Relaxed surfaces of HfCuSiAs (P4/nmm)

Miller indices refer to the conventional cell with roughly a = 3.6 Å, c = 9.5 Å. A slab's termination, or an adsorbate's site, needn't be the most stable one. Unless it was free, the lattice is the bulk crystal's, which may come from another functional.

A (001) slab (4 As, 4 Cu, 4 Hf and 4 Si atoms), relaxed in PBEsol with the first 8 atoms held:
16
Lattice="3.6141 0 0 0 3.6141 0 0 0 32.2416" pbc="T T F"
Si 2.711 0.904 12.239
Si 0.904 2.711 12.239
Hf 0.904 0.904 14.342
As 2.711 2.711 15.264
Cu 2.711 0.904 16.978
Cu 0.904 2.711 16.978
As 0.904 0.904 18.692
Hf 2.711 2.711 19.614
Cu 2.711 0.904 7.618
Cu 0.904 2.711 7.618
As 0.904 0.904 9.236
Hf 2.711 2.711 10.137
Si 2.711 0.904 21.724
Si 0.904 2.711 21.724
Hf 0.904 0.904 23.847
As 2.711 2.711 24.704

A (102) slab (8 As, 8 Cu, 8 Hf and 8 Si atoms), relaxed in PBEsol:
32
Lattice="3.6141 0 0 0 11.9194 0 0 0 25.058" pbc="T T F"
Si 0.904 4.238 7.571
As 0.904 7.859 7.691
Cu 0.904 10.247 7.706
Hf 0.904 1.615 7.912
As 2.711 11.641 8.291
Hf 2.711 6.067 8.818
Cu 2.711 9.066 8.874
Si 2.711 3.323 9.011
Cu 0.904 8.057 10.266
Si 0.904 2.157 10.488
Hf 0.904 11.307 10.485
As 0.904 5.612 10.774
As 2.711 9.452 11.313
Si 2.711 1.034 11.828
Hf 2.711 3.816 11.77
Cu 2.711 6.99 11.783
Si 0.904 11.846 13.23
Cu 0.904 5.891 13.275
Hf 0.904 9.065 13.288
As 0.904 3.428 13.745
As 2.711 7.269 14.284
Hf 2.711 1.574 14.573
Si 2.711 10.724 14.57
Cu 2.711 4.824 14.792
Si 0.904 9.558 16.047
Cu 0.904 3.815 16.184
Hf 0.904 6.814 16.24
As 0.904 1.24 16.767
Hf 2.711 11.266 17.146
Cu 2.711 2.634 17.352
As 2.711 5.022 17.367
Si 2.711 8.643 17.487

A (112) slab (10 As, 10 Cu, 10 Hf and 10 Si atoms), relaxed in PBEsol:
40
Lattice="5.111 0 0 0 10.768 0 0 0 24.6195" pbc="T T F"
As 0 10.443 7.344
Si 1.289 2.952 7.827
Si 3.822 2.952 7.827
As 0 6.233 7.786
Cu 1.251 8.367 7.836
Cu 3.86 8.367 7.836
Hf 2.556 5.42 7.936
Hf 2.556 0.461 8.011
As 2.556 9.214 9.714
Hf 0 4.242 9.963
Cu 1.246 7.076 10.009
Cu 3.865 7.076 10.009
Si 1.285 1.778 10.051
Si 3.826 1.778 10.051
Hf 0 10.072 10.136
As 2.556 4.984 10.441
As 0 8.034 11.949
Hf 2.556 2.993 12.234
Si 1.273 0.532 12.31
Si 3.838 0.532 12.31
Cu 1.261 5.916 12.31
Cu 3.85 5.916 12.31
Hf 2.556 8.839 12.386
As 0 3.798 12.67
As 2.556 6.848 14.178
Hf 0 1.76 14.484
Cu 1.246 4.756 14.611
Cu 3.865 4.756 14.611
Si 1.285 10.055 14.568
Si 3.826 10.055 14.568
Hf 0 7.59 14.657
As 2.556 2.618 14.905
Hf 2.556 0.603 16.609
Hf 2.556 6.412 16.683
Cu 1.251 3.466 16.783
Cu 3.86 3.466 16.783
As 0 5.599 16.834
Si 1.289 8.88 16.793
Si 3.822 8.88 16.793
As 0 1.389 17.276

A (113) slab (24 As, 24 Cu, 24 Hf and 24 Si atoms), relaxed in PBEsol:
96
Lattice="5.111 0 0 0 24.3806 0 0 0 26.9212" pbc="T T F"
As 2.556 0.706 7.404
As 0 13.414 7.642
Cu 1.368 22.99 7.692
Cu 3.743 22.99 7.692
Hf 0 1.203 8.255
Hf 2.556 13.48 8.362
Si 1.265 3.681 8.518
Si 3.846 3.681 8.518
Si 1.278 15.916 8.582
Si 3.833 15.916 8.582
As 2.556 6.877 9.035
Hf 0 6.092 9.051
Hf 2.556 18.335 9.059
As 0 19.045 9.093
Cu 1.33 21.111 9.313
Cu 3.781 21.111 9.313
Cu 1.284 8.95 9.434
Cu 3.827 8.95 9.434
As 2.556 11.035 9.376
As 0 23.261 9.598
Hf 0 11.915 10.099
Hf 2.556 24.046 10.14
Si 1.274 2.12 10.501
Si 3.837 2.12 10.501
Si 1.286 14.339 10.594
Si 3.825 14.339 10.594
Hf 2.556 4.564 10.849
Hf 0 16.762 10.924
As 0 5.199 11.438
Cu 1.304 7.341 11.375
Cu 3.807 7.341 11.375
As 0 9.529 11.431
Cu 1.251 19.568 11.378
Cu 3.86 19.568 11.378
As 2.556 17.406 11.459
As 2.556 21.683 11.489
Hf 2.556 10.257 12.064
Hf 0 22.391 12.119
Si 1.278 0.475 12.469
Si 3.833 0.475 12.469
Si 1.269 12.68 12.487
Si 3.842 12.68 12.487
Hf 0 2.901 12.868
Hf 2.556 15.111 12.928
As 2.556 3.644 13.438
As 2.556 7.9 13.431
Cu 1.288 5.756 13.452
Cu 3.823 5.756 13.452
As 0 15.814 13.49
Cu 1.268 17.957 13.469
Cu 3.843 17.957 13.469
As 0 20.069 13.484
Hf 0 8.602 13.994
Hf 2.556 20.812 14.054
Si 1.287 11.034 14.434
Si 3.824 11.034 14.434
Si 1.277 23.238 14.452
Si 3.834 23.238 14.452
Hf 2.556 1.322 14.802
Hf 0 13.457 14.857
As 0 2.031 15.432
Cu 1.305 4.146 15.543
Cu 3.806 4.146 15.543
As 0 6.307 15.463
As 2.556 14.184 15.49
Cu 1.252 16.372 15.546
Cu 3.859 16.372 15.546
As 2.556 18.514 15.484
Hf 2.556 6.951 15.998
Hf 0 19.15 16.072
Si 1.27 9.374 16.327
Si 3.841 9.374 16.327
Si 1.281 21.593 16.42
Si 3.83 21.593 16.42
Hf 2.556 11.798 16.822
Hf 0 24.048 16.781
As 2.556 0.452 17.323
As 0 12.679 17.545
Cu 1.271 14.764 17.487
Cu 3.84 14.764 17.487
Cu 1.225 2.602 17.609
Cu 3.886 2.602 17.609
As 2.556 4.669 17.828
Hf 0 5.379 17.862
As 0 16.837 17.887
Hf 2.556 17.622 17.87
Si 1.278 7.797 18.339
Si 3.833 7.797 18.339
Si 1.291 20.032 18.403
Si 3.821 20.032 18.403
Hf 0 10.233 18.559
Hf 2.556 22.51 18.666
Cu 1.187 0.723 19.229
Cu 3.924 0.723 19.229
As 2.556 10.3 19.28
As 0 23.007 19.517

A (111) slab (20 As, 20 Cu, 20 Hf and 20 Si atoms), relaxed in PBEsol:
80
Lattice="5.111 0 0 0 19.6324 0 0 0 27.337" pbc="T T F"
Si 1.272 3.814 7.669
Si 3.839 3.814 7.669
As 0 0.584 7.812
As 2.556 10.522 7.834
Hf 2.556 1.465 8.287
Hf 0 11.176 8.405
Cu 1.297 8.586 8.748
Cu 3.814 8.586 8.748
Cu 1.265 18.325 8.765
Cu 3.846 18.325 8.765
As 2.556 6.534 9.174
As 0 16.259 9.159
Hf 0 5.597 9.308
Hf 2.556 15.492 9.473
Si 1.284 13.089 9.897
Si 3.827 13.089 9.897
Si 1.277 3.224 10.009
Si 3.834 3.224 10.009
As 2.556 19.563 10.434
As 0 9.74 10.493
Hf 0 0.856 10.643
Hf 2.556 10.689 10.672
Cu 1.322 7.741 11.164
Cu 3.789 7.741 11.164
Cu 1.243 17.554 11.171
Cu 3.869 17.554 11.171
Hf 2.556 4.965 11.72
Hf 0 14.778 11.728
As 0 5.833 11.965
As 2.556 15.626 12.022
Si 1.275 12.409 12.411
Si 3.836 12.409 12.411
Si 1.282 2.563 12.475
Si 3.829 2.563 12.475
As 2.556 9.135 12.891
As 0 18.934 12.861
Hf 2.556 0.193 13.123
Hf 0 10.003 13.157
Cu 1.276 7.155 13.669
Cu 3.835 7.155 13.669
Cu 1.275 16.971 13.669
Cu 3.837 16.971 13.669
Hf 0 4.307 14.18
Hf 2.556 14.117 14.214
As 2.556 5.175 14.446
As 0 15.009 14.476
Si 1.275 1.901 14.926
Si 3.836 1.901 14.926
Si 1.282 11.747 14.862
Si 3.829 11.747 14.862
As 2.556 18.317 15.315
As 0 8.478 15.372
Hf 2.556 9.346 15.617
Hf 0 19.165 15.609
Cu 1.322 6.569 16.173
Cu 3.789 6.569 16.173
Cu 1.243 16.389 16.166
Cu 3.869 16.389 16.166
Hf 2.556 3.621 16.665
Hf 0 13.454 16.694
As 0 4.57 16.844
As 2.556 14.379 16.903
Si 1.277 11.086 17.328
Si 3.834 11.086 17.328
Si 1.284 1.221 17.44
Si 3.827 1.221 17.44
Hf 2.556 18.45 17.864
Hf 0 8.713 18.029
As 2.556 7.776 18.163
As 0 17.684 18.178
Cu 1.297 5.724 18.589
Cu 3.814 5.724 18.589
Cu 1.265 15.618 18.572
Cu 3.846 15.618 18.572
Hf 0 3.134 18.932
Hf 2.556 12.845 19.05
As 2.556 3.788 19.503
As 0 13.726 19.525
Si 1.272 10.496 19.668
Si 3.839 10.496 19.668

A (103) slab (10 As, 10 Cu, 10 Hf and 10 Si atoms), relaxed in PBEsol:
40
Lattice="3.6141 0 0 0 14.4007 0 0 0 26.4916" pbc="T T F"
As 2.711 13.535 7.746
Hf 0.904 1.05 7.794
Si 0.904 3.727 7.982
Cu 2.711 11.245 8.059
As 0.904 7.326 8.799
Cu 0.904 9.737 9.071
Si 2.711 2.549 9.18
Hf 2.711 5.304 9.527
Hf 0.904 12.824 9.808
Cu 2.711 8.298 10.178
Si 0.904 1.125 10.424
As 2.711 10.825 10.367
As 0.904 4.445 11.346
Cu 0.904 6.936 11.316
Si 2.711 14.143 11.495
Hf 2.711 2.501 11.982
Hf 0.904 10.018 12.218
Cu 2.711 5.564 12.624
As 2.711 8.034 12.657
Si 0.904 12.759 12.659
As 0.904 1.721 13.835
Si 2.711 11.396 13.833
Cu 0.904 4.19 13.867
Hf 2.711 14.138 14.273
Hf 0.904 7.253 14.51
Si 0.904 10.012 14.996
As 2.711 5.31 15.145
Cu 2.711 2.818 15.176
Si 2.711 8.63 16.068
As 0.904 13.33 16.125
Cu 0.904 1.457 16.314
Hf 2.711 11.331 16.684
Hf 0.904 4.451 16.964
Si 0.904 7.205 17.311
Cu 2.711 0.018 17.42
As 2.711 2.428 17.692
Cu 0.904 12.91 18.432
Si 2.711 6.027 18.51
Hf 2.711 8.704 18.698
As 0.904 10.62 18.746
